Relaxed surfaces of OTi2As2Cs (Amm2)

Miller indices refer to the conventional cell with roughly a = 4.0 Å, b = 4.0 Å, c = 17.8 Å. A slab's termination, or an adsorbate's site, needn't be the most stable one. Unless it was free, the lattice is the bulk crystal's, which may come from another functional.

A (001) slab (4 As, 2 Cs, 2 O and 4 Ti atoms, net moment 0.7 μB), relaxed in RPBE with the first 8 atoms held:
12
Lattice="4.11 0 0 0 8.1869 0 0 0 25.3328" pbc="T T F"
As 2.055 0 11.292
As 2.055 4.093 11.292
Ti 0 0 13.013
O 0 2.047 13.033
Ti 2.055 2.047 13.02
Ti 0 4.093 13.013
O 0 6.14 13.033
Ti 2.055 6.14 13.02
Cs 0 2.046 9.224
As 2.055 0.014 14.807
As 2.055 4.079 14.807
Cs 0 6.14 16.846

A (001) slab (4 As, 2 Cs, 2 O and 4 Ti atoms, net moment 0.6 μB), relaxed in RPBE with the first 3 atoms held:
12
Lattice="4.11 0 0 0 8.1869 0 0 0 25.3328" pbc="T T F"
Cs 0 2.046 7.974
As 2.055 0 10.042
As 2.055 4.093 10.042
Ti 2.055 6.14 11.66
Ti 0 4.095 11.81
O 0 6.14 11.759
Ti 0 8.185 11.81
O 0 2.047 11.865
Ti 2.055 2.047 11.972
As 2.055 4.122 13.578
As 2.055 8.158 13.578
Cs 0 6.14 15.621

A (001) slab (4 As, 2 Cs, 2 O and 4 Ti atoms, net moment 0.7 μB), relaxed in RPBE with the first 9 atoms held:
12
Lattice="4.11 0 0 0 8.1869 0 0 0 25.3328" pbc="T T F"
Cs 0 6.14 7.237
As 2.055 0.014 9.276
As 2.055 4.079 9.276
Ti 0 0 11.07
O 0 2.047 11.05
Ti 2.055 2.047 11.063
Ti 0 4.093 11.07
O 0 6.14 11.05
Ti 2.055 6.14 11.063
As 2.055 4.108 12.837
As 2.055 8.172 12.837
Cs 0 2.046 14.874

A (001) slab with CO added as an adsorbate (8 As, 1 C, 4 Cs, 5 O and 8 Ti atoms, net moment 1.4 μB), relaxed in RPBE with the first 18 atoms held:
26
Lattice="-8.2201 0 0 -4.11 -8.1869 0 0 0 25.3328" pbc="T T F"
Cs -8.22 -2.047 7.237
Cs -4.11 -2.047 7.237
As -10.275 -8.172 9.276
As -6.165 -8.172 9.276
As -10.275 -4.108 9.276
As -6.165 -4.108 9.276
Ti -10.275 -6.14 11.063
O -8.22 -6.14 11.05
Ti -6.165 -6.14 11.063
O -4.11 -6.14 11.05
Ti -8.22 -4.093 11.07
Ti -4.11 -4.093 11.07
O -8.22 -2.047 11.05
Ti -6.165 -2.047 11.063
O -4.11 -2.047 11.05
Ti -2.055 -2.047 11.063
Ti -4.11 0 11.07
Ti 0 0 11.07
As -6.164 -4.075 12.826
As -2.055 -4.076 12.832
As -6.165 -0.017 12.833
As -2.055 -0.013 12.834
Cs -8.226 -6.115 14.912
Cs -4.103 -6.121 14.909
C -6.153 -0.656 16.208
O -6.168 -1.792 16.383

A (001) slab with CO added as an adsorbate (8 As, 1 C, 4 Cs, 5 O and 8 Ti atoms), relaxed in RPBE with the first 6 atoms held:
26
Lattice="-8.2201 0 0 -4.11 -8.1869 0 0 0 25.3328" pbc="T T F"
Cs -8.22 -6.141 7.974
Cs -4.11 -6.141 7.974
As -6.165 -4.093 10.042
As -2.055 -4.093 10.042
As -6.165 0 10.042
As -2.055 0 10.042
Ti -6.165 -2.243 11.734
Ti -2.055 -1.85 11.745
Ti -12.194 -8.182 11.831
Ti -8.356 -8.182 11.831
Ti -8.365 -4.093 11.832
Ti -3.965 -4.093 11.832
O -8.219 -2.044 11.81
O -4.111 -2.045 11.809
Ti -10.275 -6.145 11.911
O -8.222 -6.136 11.861
O -4.109 -6.136 11.861
Ti -6.165 -6.119 11.974
As -6.165 -8.162 13.589
As -6.166 -4.106 13.588
As -2.055 -4.073 13.627
As -6.165 -0.013 13.63
Cs -4.104 -2.051 15.672
Cs -8.228 -2.048 15.674
C -6.143 -7.458 16.96
O -6.172 -6.319 17.109

A (001) slab with CO added as an adsorbate (8 As, 1 C, 4 Cs, 5 O and 8 Ti atoms, net moment 1.2 μB), relaxed in RPBE with the first 6 atoms held:
26
Lattice="-8.2201 0 0 -4.11 -8.1869 0 0 0 25.3328" pbc="T T F"
Cs -8.22 -6.141 7.974
Cs -4.11 -6.141 7.974
As -6.165 -4.093 10.042
As -2.055 -4.093 10.042
As -6.165 0 10.042
As -2.055 0 10.042
Ti -6.167 -2.047 11.659
Ti -2.054 -2.05 11.658
Ti -8.218 -4.095 11.81
Ti -4.112 -4.09 11.81
O -8.22 -2.048 11.763
O -4.11 -2.046 11.767
Ti -8.22 -0.004 11.806
Ti -4.11 -0.001 11.821
O -8.22 -6.142 11.868
O -4.11 -6.14 11.867
Ti -10.278 -6.139 11.977
Ti -6.163 -6.143 11.975
As -6.163 -4.068 13.573
As -2.057 -4.067 13.572
As -6.17 -0.026 13.58
As -2.051 -0.026 13.58
Cs -8.22 -2.081 15.642
Cs -4.11 -2.049 15.635
C -4.06 -6.891 17.09
O -4.054 -5.749 17.151

A (001) slab (8 As, 4 Cs, 4 O and 8 Ti atoms), relaxed in RPBE with the first 6 atoms held:
24
Lattice="-8.2201 0 0 -4.11 -8.1869 0 0 0 25.3328" pbc="T T F"
Cs -8.22 -6.141 7.974
Cs -4.11 -6.141 7.974
As -6.165 -4.093 10.042
As -2.055 -4.093 10.042
As -6.165 0 10.042
As -2.055 0 10.042
Ti -2.056 -2.042 11.643
Ti -8.084 -4.094 11.829
Ti -4.249 -4.093 11.83
Ti -6.166 -2.059 11.764
O -8.221 -2.048 11.781
O -4.111 -2.049 11.781
Ti -8.072 -0.008 11.832
Ti -4.26 -0.008 11.833
Ti -6.166 -6.352 11.925
O -8.222 -6.145 11.868
O -4.111 -6.145 11.868
Ti -10.276 -5.937 11.925
As -6.167 -4.097 13.622
As -2.058 -4.051 13.593
As -2.058 -0.056 13.593
As -6.167 -0.013 13.627
Cs -8.234 -2.055 15.656
Cs -4.101 -2.054 15.657
